Relaxed structures: monolayer SnSe2 on Ag(111)

The learned potential PET-MAD placed the sheet on the contact. DFT then relaxed the sheet and the contact's outer planes.

The sheet on a slab of the contact (Ag28Se8Sn4), relaxed in r2SCAN+rVV10:
40
Lattice="7.6324 0 0 -3.8162 6.6098 0 0 0 26.8495" pbc="T T F"
Ag 0 0 7.074
Ag 2.726 0.944 7.074
Ag 5.452 1.889 7.074
Ag 0.545 2.833 7.074
Ag 3.271 3.777 7.074
Ag -1.635 4.721 7.074
Ag 1.09 5.666 7.074
Ag 5.997 0.315 9.421
Ag 1.09 1.259 9.421
Ag 3.816 2.203 9.421
Ag -1.09 3.148 9.421
Ag 1.635 4.092 9.421
Ag 4.361 5.036 9.421
Ag -0.545 5.98 9.421
Ag 4.361 0.629 11.768
Ag -0.545 1.574 11.768
Ag 2.181 2.518 11.768
Ag 4.907 3.462 11.768
Ag 0 4.407 11.768
Ag 2.726 5.351 11.768
Ag -2.181 6.295 11.768
Ag 3.271 3.776 14.025
Ag 2.741 0.949 14.121
Ag 5.454 1.903 14.111
Ag 0.557 2.822 14.108
Ag -1.649 4.733 14.117
Ag 1.085 5.646 14.114
Ag 3.798 6.604 14.105
Se 5.168 0.445 16.47
Se 1.335 0.464 16.47
Se -0.587 3.736 16.47
Se 3.24 3.749 16.581
Sn 1.329 2.646 18.212
Sn 5.152 2.648 18.212
Sn -0.571 5.952 18.163
Sn 3.244 5.959 18.207
Se 3.233 1.531 19.749
Se -2.464 4.854 19.749
Se 1.328 4.867 19.749
Se -0.576 1.546 19.778

The sheet on a slab of the contact (Ag35Se8Sn4), relaxed in r2SCAN+rVV10:
47
Lattice="7.6324 0 0 -3.8162 6.6098 0 0 0 29.2424" pbc="T T F"
Ag 4.361 0.629 7.093
Ag -0.545 1.574 7.093
Ag 2.181 2.518 7.093
Ag 4.907 3.462 7.093
Ag 0 4.407 7.093
Ag 2.726 5.351 7.093
Ag -2.181 6.295 7.093
Ag 0 0 9.44
Ag 2.726 0.944 9.44
Ag 5.452 1.889 9.44
Ag 0.545 2.833 9.44
Ag 3.271 3.777 9.44
Ag -1.635 4.721 9.44
Ag 1.09 5.666 9.44
Ag 5.997 0.315 11.791
Ag 1.09 1.259 11.791
Ag 3.816 2.203 11.791
Ag -1.09 3.148 11.791
Ag 1.635 4.092 11.791
Ag 4.361 5.036 11.791
Ag -0.545 5.98 11.791
Ag 4.361 0.629 14.146
Ag -0.545 1.574 14.146
Ag 2.181 2.518 14.146
Ag 4.907 3.462 14.146
Ag 0 4.407 14.146
Ag 2.726 5.351 14.146
Ag -2.181 6.295 14.146
Ag 1.091 5.665 16.402
Ag 7.623 0.012 16.495
Ag 2.718 0.927 16.489
Ag 5.428 1.877 16.488
Ag 0.559 2.833 16.498
Ag 3.272 3.798 16.496
Ag -1.617 4.706 16.491
Se -0.841 2.344 18.841
Se 2.994 2.323 18.841
Se -2.766 5.615 18.841
Se 1.064 5.627 18.958
Sn 1.07 1.222 20.539
Sn 4.884 1.227 20.59
Sn -0.848 4.524 20.595
Sn 2.976 4.527 20.596
Se 2.965 0.137 22.135
Se 6.812 0.126 22.135
Se 1.057 3.407 22.136
Se 4.881 3.425 22.167
